Relaxed surfaces of Bi2Mg4O9 (Pbcn)

Miller indices refer to the conventional cell with roughly a = 9.2 Å, b = 5.3 Å, c = 14.4 Å. A slab's termination, or an adsorbate's site, needn't be the most stable one. Unless it was free, the lattice is the bulk crystal's, which may come from another functional.

A (012) slab (24 Bi, 48 Mg and 108 O atoms), relaxed in r2SCAN:
180
Lattice="9.0499 0 0 0 17.9738 0 0 0 27.82" pbc="T T F"
O 4.654 0.144 7.229
O 5.55 1.202 7.188
Bi 8.906 7.362 7.326
O 0.004 5.331 7.68
Bi 4.408 3.173 7.806
O 5.863 4.813 7.904
O 3.197 4.901 7.889
O 2.797 1.923 8.221
O 7.656 10.035 8.247
Mg 1.503 12.644 8.348
O 4.467 7.708 8.419
O 1.498 7.527 8.616
Mg 2.882 8.962 8.622
O 1.607 10.684 8.578
Mg 3.069 0.023 8.722
O 7.352 7.284 8.713
Mg 5.988 9.026 8.705
O 4.39 10.229 8.736
Mg 5.913 17.823 8.811
Mg 1.519 5.244 8.941
Mg 7.552 5.203 8.95
O 3.152 13.1 9.045
O 6.096 15.897 9.116
Mg 7.544 14.352 9.208
O 3.03 16.069 9.157
Bi 4.552 5.894 9.28
O 8.915 12.838 9.307
O 5.919 13.209 9.276
O 8.925 15.743 9.447
Bi 4.45 14.623 9.516
Bi 8.957 1.706 9.698
Bi 8.858 10.597 9.719
O 7.451 0.322 9.835
O 4.521 3.502 9.854
O 4.493 0.576 10.007
Mg 3.271 11.303 10.007
O 1.382 3.49 10.067
O 7.687 3.505 10.072
O 1.65 0.441 10.17
Mg 3.003 2.297 10.312
O 0.055 5.945 10.507
O 2.901 5.982 10.542
Mg 1.475 16.242 10.503
O 6.118 5.731 10.677
Mg 1.522 7.469 10.671
Mg 7.626 7.458 10.746
O 6.174 8.803 10.666
O 2.902 9.085 10.757
Mg 7.682 16.539 10.794
O 0.105 8.9 10.868
Mg 5.976 3.656 11.202
O 1.373 11.452 11.175
Mg 6.033 12.659 11.21
O 7.722 11.515 11.345
O 7.499 14.336 11.35
O 4.614 14.311 11.537
O 1.645 14.506 11.459
Bi 0.104 4.197 11.64
O 4.558 11.288 11.572
Bi 0.173 13.162 11.617
O 0 1.992 11.876
Bi 4.673 9.107 11.926
Bi 4.701 0.107 11.997
O 6.203 16.772 12.076
O 0.15 16.975 12.067
O 3.175 1.759 12.234
Mg 1.473 0.596 12.301
O 5.88 1.911 12.288
Mg 1.501 9.725 12.279
O 2.985 16.912 12.311
Mg 3.054 5.796 12.6
O 4.601 4.412 12.682
O 7.512 7.141 12.702
O 7.441 4.167 12.828
O 1.623 7.523 12.814
Mg 3.068 14.782 12.808
O 1.596 4.517 12.931
Mg 5.997 5.911 12.927
O 4.433 7.301 12.933
Mg 6.023 14.95 12.888
Mg 7.588 11.072 13.336
Mg 7.602 2.104 13.377
O 3.201 9.838 13.427
O 6.144 12.78 13.389
O 5.883 9.959 13.519
O 8.994 12.696 13.615
O 2.924 12.955 13.598
O 0.023 9.711 13.672
Bi 4.415 2.666 13.783
Bi 4.406 11.636 13.761
Bi 8.94 7.507 14.037
O 4.548 0.462 14.148
Bi 8.931 16.511 14.059
O 7.449 15.192 14.222
O 4.469 15.451 14.205
O 1.358 0.214 14.301
O 7.726 0.336 14.393
Mg 3.077 8.069 14.443
O 1.619 15.367 14.431
Mg 3.063 17.075 14.484
O 8.958 2.873 14.887
Mg 1.472 4.263 14.893
O 6.121 5.656 14.889
Mg 1.498 13.197 14.932
O 6.148 2.65 15.006
O 2.916 6.006 14.992
Mg 7.593 13.365 15.012
O 2.987 3.033 15.118
O 0.076 5.762 15.138
Mg 7.579 4.378 15.22
Mg 6.026 0.448 15.541
O 1.355 8.263 15.532
Mg 5.998 9.578 15.519
O 7.51 11.235 15.509
O 7.7 8.414 15.586
O 1.678 11.375 15.744
Bi 0.176 10.067 15.823
O 4.675 11.172 15.753
Bi 0.148 1.066 15.894
O 4.525 8.181 15.944
Bi 4.629 5.976 16.18
Bi 4.698 14.985 16.203
O 0.033 16.86 16.248
O 0.089 13.836 16.283
O 6.17 13.641 16.361
O 2.974 13.811 16.47
O 3.197 16.632 16.475
Mg 1.451 6.518 16.618
Mg 1.508 15.488 16.61
O 5.898 16.695 16.645
O 4.63 1.274 16.952
Mg 3.157 11.608 17.026
O 7.427 1.088 17.063
Mg 3.101 2.716 17.074
Mg 6.047 2.704 17.148
O 1.593 4.442 17.143
O 1.649 1.37 17.154
O 4.58 4.228 17.313
O 7.426 4.191 17.278
Mg 6 11.905 17.317
Mg 7.528 7.876 17.508
O 3.162 6.668 17.748
O 6.175 9.732 17.65
O 5.907 6.683 17.753
O 9.018 9.597 17.813
Mg 7.796 16.844 17.813
O 9.046 6.672 17.966
O 2.926 9.851 17.985
Bi 4.432 8.468 18.122
Bi 4.333 17.55 18.101
Bi 8.975 13.524 18.304
O 4.4 12.404 18.373
Bi 0.027 4.279 18.54
O 1.394 14.938 18.544
O 4.39 15.309 18.513
Mg 3.019 13.795 18.612
O 7.555 12.078 18.663
O 1.571 12.25 18.704
O 7.677 15.047 18.775
Mg 6.044 4.929 18.879
Mg 3.027 4.97 18.87
Mg 1.388 10.324 19.009
Mg 1.463 1.147 19.115
O 2.827 2.889 19.107
Mg 7.594 10.151 19.098
O 8.915 17.918 19.084
Mg 7.407 1.211 19.198
O 6.023 2.646 19.204
O 6.132 17.463 19.242
O 8.992 2.466 19.401
Mg 6.028 15.503 19.472
O 3.131 0.139 19.573
O 7.322 8.251 19.599
O 7.722 5.273 19.931
O 1.338 5.36 19.916
Bi 8.933 7.001 20.014
O 4.529 4.843 20.14
Bi 4.381 2.812 20.494
O 1.025 8.971 20.632
O 0.129 10.029 20.591

A (013) slab (24 Bi, 48 Mg and 108 O atoms), relaxed in r2SCAN:
180
Lattice="9.0499 0 0 0 21.5234 0 0 0 26.4538" pbc="T T F"
O 1.419 18.389 7.285
Mg 1.379 20.283 7.49
O 4.75 3.11 7.624
O 5.433 1.919 8.15
Bi 8.649 17.877 8.246
O 3.106 20.316 8.194
O 8.599 13.311 8.281
O 6.372 5.803 8.393
O 2.115 12.711 8.545
O 8.916 20.638 8.55
O 5.86 20.822 8.529
Mg 7.458 0.36 8.734
O 3.258 5.721 8.685
Mg 1.472 14.537 8.71
O 6.052 15.842 8.707
Mg 6.034 3.923 8.848
Bi 4.837 7.047 8.782
O 0.191 9.576 8.821
Mg 2.841 18.312 8.787
Mg 3.203 3.682 8.903
Bi 4.141 0.334 8.984
O 2.67 1.761 9.007
Mg 7.631 14.798 9.039
O 0.139 15.989 9.02
O 3.412 8.693 9.118
Bi 0.353 11.615 9.105
O 2.856 16.178 9.064
O 6.042 8.774 9.168
O 8.52 2.065 9.255
O 7.727 3.274 9.67
Bi 0.006 5.418 10.045
O 1.168 18.43 9.965
Mg 1.678 8.97 10.111
Bi 4.651 15.978 10.114
Mg 7.745 9.142 10.174
O 4.695 11.406 10.2
O 4.457 18.235 10.159
O 7.6 18.647 10.187
Mg 5.914 19.744 10.243
O 4.636 4 10.288
Mg 3.07 12.524 10.305
O 1.736 4.055 10.401
O 7.718 11.275 10.414
O 1.775 11.02 10.49
Mg 1.447 1.942 10.559
Bi 4.657 9.466 10.687
Mg 1.408 16.517 10.681
Bi 0.058 20.096 10.711
Mg 3.059 5.769 10.81
O 1.436 6.993 10.753
O 4.652 7.017 10.828
Mg 6.115 12.608 10.777
O 4.405 14.041 10.834
O 7.352 14.142 10.838
O 7.408 21.422 10.778
O 7.805 7.148 10.916
O 1.532 14.288 10.86
O 4.472 21.237 10.922
O 1.48 21.499 10.957
Mg 7.666 1.874 11.092
O 3.144 16.451 11.813
O 0.15 9.361 11.872
O 5.828 16.588 11.891
O 6.289 9.203 11.988
O 3.09 9.323 12.004
Mg 7.52 17.763 12.018
O 6.063 1.944 12.056
Mg 6.145 6.921 12.081
Bi 8.914 14.054 12.106
O 8.991 16.314 12.089
O 0.14 2.276 12.166
Bi 4.637 3.303 12.197
O 2.895 2.118 12.271
O 9.028 5.196 12.317
Mg 2.953 21.435 12.3
Mg 1.675 10.74 12.401
Bi 4.32 18.14 12.396
O 6.011 19.394 12.381
Mg 5.876 0.017 12.461
Bi 0.18 7.39 12.516
Mg 7.759 10.834 12.5
Mg 3.091 14.523 12.5
Mg 1.444 3.818 12.631
O 3.181 4.918 12.649
O 8.868 19.31 12.63
O 6.252 12.158 12.673
O 3.002 12.414 12.723
O 2.847 19.47 12.668
O 5.909 4.979 12.797
O 0.226 12.161 12.816
O 4.751 7.408 13.638
O 7.527 7.156 13.73
O 1.384 14.59 13.657
O 7.372 0.1 13.786
O 4.343 0.259 13.824
O 1.727 7.411 13.781
O 7.706 14.651 13.805
Mg 5.969 15.752 13.822
Bi 4.705 12.18 13.938
Mg 7.616 5.046 13.954
Mg 3.234 8.735 13.954
Mg 1.351 19.553 13.993
O 1.486 0.175 14.073
Bi 8.845 1.429 14.057
Mg 6.2 8.829 14.052
O 4.503 14.374 14.137
O 7.42 17.451 14.183
Mg 7.478 19.658 14.153
Bi 4.389 5.515 14.348
Bi 0.112 16.266 14.256
O 4.665 17.294 14.288
Mg 2.995 1.806 14.436
O 4.466 3.256 14.365
O 7.615 10.247 14.449
Mg 1.62 12.648 14.373
O 1.538 17.625 14.397
O 1.764 10.367 14.466
O 1.303 2.981 14.562
O 7.669 3.118 14.641
O 4.675 10.208 14.582
Mg 3.141 17.695 15.362
O 3.28 12.421 15.538
O 6.005 19.593 15.497
O 8.997 19.855 15.531
O 6.057 5.281 15.594
O 2.827 5.427 15.616
O 8.93 5.529 15.619
O 0.127 12.553 15.626
Mg 7.584 13.801 15.644
Mg 1.59 6.961 15.676
O 5.961 12.576 15.701
O 2.883 19.671 15.676
Bi 4.583 20.997 15.743
Mg 5.933 3.052 15.772
Bi 0.132 10.103 15.766
Mg 5.972 17.627 15.895
O 3.193 8.294 16.04
O 6.3 8.549 15.963
Mg 7.595 7.045 16.149
O 6.261 15.515 16.052
O 0.111 15.569 16.166
Mg 1.389 21.349 16.211
O 3.075 0.922 16.267
O 8.982 1.334 16.295
Bi 0.126 3.591 16.34
O 0.17 8.163 16.254
Mg 3.22 10.427 16.279
Mg 6.203 10.599 16.343
Bi 4.531 14.151 16.408
O 5.693 1.139 16.489
O 3.202 16.295 16.783
O 3.995 17.505 17.199
Bi 4.878 7.954 17.349
O 1.517 10.795 17.286
O 7.937 10.877 17.336
O 7.381 3.391 17.39
O 4.664 3.58 17.433
Mg 3.106 4.771 17.414
O 7.195 17.808 17.447
Bi 8.666 19.235 17.47
O 4.716 9.993 17.633
Mg 1.509 15.647 17.605
Mg 7.728 15.888 17.551
Mg 7.366 1.257 17.667
O 1.527 3.727 17.747
Mg 5.997 5.032 17.743
Bi 0.312 12.522 17.672
Mg 2.933 19.209 17.72
O 7.783 13.848 17.769
O 6.64 6.858 17.908
O 1.335 20.27 17.924
O 4.391 20.454 17.904
O 1.847 13.766 18.061
Bi 4.124 1.693 18.208
O 4.075 6.258 18.173
O 0.908 17.65 18.304
O 7.631 20.777 18.259
O 0.225 16.459 18.83
Mg 5.904 20.81 18.964
O 5.944 1.18 19.169

A (104) slab (32 Bi, 64 Mg and 144 O atoms), relaxed in r2SCAN with the first 98 atoms held:
240
Lattice="5.2953 0 0 0 39.0041 0 0 0 27.6336" pbc="T T F"
O 3.454 6.769 11.355
O 1.672 13.325 11.445
Mg 0.037 16.636 11.416
O 1.842 26.272 11.355
O 3.624 32.827 11.445
Mg 5.258 36.138 11.416
O 4.566 14.757 11.919
O 0.73 34.259 11.919
O 0.806 8.473 12.038
Mg 2.685 18.099 12.003
O 4.489 27.975 12.038
Mg 2.611 37.601 12.003
O 4.423 1.877 12.081
Mg 0.026 6.582 12.15
O 0.872 21.379 12.081
Mg 5.269 26.084 12.15
Bi 2.678 4.839 12.18
Mg 2.674 11.443 12.187
Bi 2.618 24.341 12.18
Mg 2.622 30.945 12.187
O 1.775 16.394 12.355
O 3.52 35.896 12.355
O 3.764 9.751 12.465
O 1.531 29.253 12.465
O 1.775 3.108 12.575
O 3.52 22.61 12.575
Mg 2.674 8.059 12.742
Bi 2.678 14.663 12.749
Mg 2.622 27.561 12.742
Bi 2.618 34.165 12.749
Mg 0.026 12.92 12.78
O 4.423 17.625 12.849
Mg 5.269 32.422 12.78
O 0.872 37.127 12.849
Mg 2.685 1.403 12.927
O 0.806 11.029 12.891
Mg 2.611 20.905 12.927
O 4.489 30.531 12.891
O 4.566 4.745 13.011
O 0.73 24.247 13.011
Mg 0.037 2.866 13.514
O 1.672 6.177 13.485
Mg 5.258 22.369 13.514
O 3.624 25.679 13.485
O 3.454 12.733 13.575
O 1.842 32.235 13.575
O 1.918 19.109 13.665
O 3.377 38.611 13.665
O 4.319 7.43 13.987
Bi 0.03 9.298 13.969
O 0.976 26.932 13.987
Bi 5.265 28.8 13.969
O 1.117 13.951 14.15
O 4.179 33.453 14.15
O 0.976 0.97 14.312
Bi 0.03 18.603 14.33
O 4.319 20.472 14.312
Bi 5.265 38.105 14.33
O 1.918 8.792 14.634
O 3.377 28.294 14.634
O 3.454 15.169 14.724
O 1.842 34.671 14.724
O 3.624 2.222 14.815
Mg 5.258 5.533 14.785
O 1.672 21.724 14.815
Mg 0.037 25.035 14.785
O 0.73 3.654 15.288
O 4.566 23.156 15.288
Mg 2.611 6.997 15.372
O 0.806 16.873 15.408
Mg 2.685 26.499 15.372
O 4.489 36.375 15.408
O 4.423 10.276 15.45
Bi 2.678 13.238 15.55
Mg 0.026 14.981 15.519
O 0.872 29.778 15.45
Bi 2.618 32.741 15.55
Mg 5.269 34.484 15.519
Mg 2.622 0.34 15.557
Mg 2.674 19.842 15.557
O 3.52 5.291 15.724
O 1.775 24.793 15.724
O 3.764 18.15 15.834
O 1.531 37.652 15.834
O 1.775 11.508 15.944
O 3.52 31.01 15.944
Mg 5.269 1.817 16.149
Bi 2.618 3.56 16.119
Mg 2.674 16.459 16.112
Mg 0.026 21.319 16.149
Bi 2.678 23.062 16.119
Mg 2.622 35.961 16.112
O 0.872 6.522 16.218
O 4.423 26.024 16.218
Mg 2.685 9.802 16.296
O 0.806 19.428 16.261
Mg 2.611 29.304 16.296
O 4.489 38.93 16.261
Bi 5.241 11.757 7.169
Bi 0.054 31.259 7.169
Bi 5.16 1.746 7.536
O 0.787 9.912 7.55
O 4.134 16.462 7.487
Bi 0.135 21.248 7.536
O 4.508 29.414 7.55
O 1.162 35.964 7.487
O 4.22 3.567 7.694
O 1.075 23.069 7.694
O 3.423 11.426 8.052
O 1.822 17.821 8.103
O 1.872 30.928 8.052
O 3.473 37.323 8.103
O 1.808 4.822 8.206
O 3.488 24.324 8.206
Mg 0.093 8.156 8.259
Mg 5.202 27.658 8.259
O 4.585 6.402 8.526
O 0.71 25.904 8.526
O 1.943 7.926 8.697
Mg 2.545 9.786 8.686
O 0.782 12.816 8.695
Mg 5.263 17.572 8.721
O 3.352 27.428 8.697
Mg 2.75 29.288 8.686
O 4.514 32.318 8.695
Mg 0.032 37.074 8.721
Bi 2.666 16.071 8.847
O 4.533 19.452 8.752
Bi 2.629 35.574 8.847
O 0.762 38.954 8.752
O 3.684 1.276 9.023
Mg 2.727 3.135 8.961
O 1.611 20.778 9.023
Mg 2.568 22.637 8.961
Mg 0.042 4.581 9.134
Mg 5.253 24.083 9.134
O 3.429 14.249 9.23
O 1.866 33.751 9.23
O 0.826 2.519 9.335
O 4.469 22.021 9.335
Bi 2.747 6.217 9.367
Mg 2.654 19.103 9.418
Bi 2.549 25.719 9.367
Mg 2.642 38.605 9.418
Mg 2.558 12.53 9.52
Mg 2.738 32.032 9.52
O 4.304 9.138 9.564
O 0.752 15.789 9.644
O 0.991 28.64 9.564
O 4.543 35.291 9.644
Mg 5.223 13.944 10.059
Mg 0.073 33.446 10.059
O 3.662 17.265 10.24
O 1.633 36.767 10.24
O 3.575 4.322 10.301
O 1.888 10.713 10.35
O 1.72 23.824 10.301
O 3.408 30.215 10.35
Bi 0.022 0.856 10.581
Bi 5.273 20.358 10.581
O 1.026 18.533 10.741
O 4.27 38.035 10.741
O 1.135 5.549 10.766
O 4.161 25.051 10.766
Bi 5.28 10.216 10.958
O 4.301 12.086 10.988
Bi 0.016 29.718 10.958
O 0.994 31.588 10.988
O 1.898 0.404 11.314
O 3.398 19.906 11.314
O 4.528 13.214 16.485
O 0.768 32.716 16.485
Mg 0.057 11.278 16.846
Mg 5.238 30.78 16.846
O 1.674 14.598 16.917
O 3.622 34.1 16.917
O 1.806 1.522 17.029
O 3.537 8.024 16.997
O 3.49 21.024 17.029
O 1.758 27.526 16.997
Bi 0.031 17.689 17.311
Bi 5.265 37.191 17.311
O 4.315 15.834 17.443
O 0.98 35.336 17.443
O 4.152 2.711 17.536
O 1.143 22.213 17.536
O 1.183 9.502 17.716
O 4.113 29.004 17.716
O 1.974 17.269 17.84
O 3.321 36.771 17.84
Bi 0.067 7.342 17.918
Bi 5.228 26.844 17.918
O 1.754 4.038 18.045
O 3.541 23.54 18.045
O 3.838 10.731 18.16
Mg 5.269 14.086 18.247
O 1.457 30.233 18.16
Mg 0.027 33.588 18.247
Mg 2.599 15.327 18.603
Mg 2.696 34.829 18.603
O 4.565 5.621 18.669
O 0.718 12.268 18.673
O 0.73 25.123 18.669
O 4.578 31.77 18.673
Mg 2.775 8.665 18.846
Mg 2.52 28.167 18.846
Mg 5.172 3.828 18.893
Mg 0.124 23.33 18.893
Bi 2.559 2.199 18.96
Bi 2.736 21.701 18.96
O 1.754 7.033 19.134
O 4.555 18.456 19.078
O 3.542 26.535 19.134
O 0.74 37.958 19.078
Mg 2.755 5.405 19.177
Bi 2.623 11.93 19.24
Mg 2.54 24.907 19.177
Bi 2.672 31.432 19.24
O 3.539 13.723 19.324
O 1.757 33.225 19.324
Mg 0.225 10.071 19.355
Mg 5.07 29.573 19.355
Mg 2.649 18.06 19.477
Mg 2.646 37.562 19.477
O 4.576 8.426 19.562
O 0.72 27.928 19.562
O 3.304 0.368 19.732
O 0.936 15.56 19.71
O 1.991 19.87 19.732
O 4.36 35.062 19.71
O 0.715 2.164 19.824
O 4.58 21.666 19.824
Mg 5.189 0.491 19.861
Mg 0.107 19.993 19.861
O 3.477 3.589 20.091
O 1.818 23.091 20.091
O 2.056 16.275 20.288
O 3.24 35.777 20.288
O 2.005 10.398 20.36
O 3.29 29.9 20.36
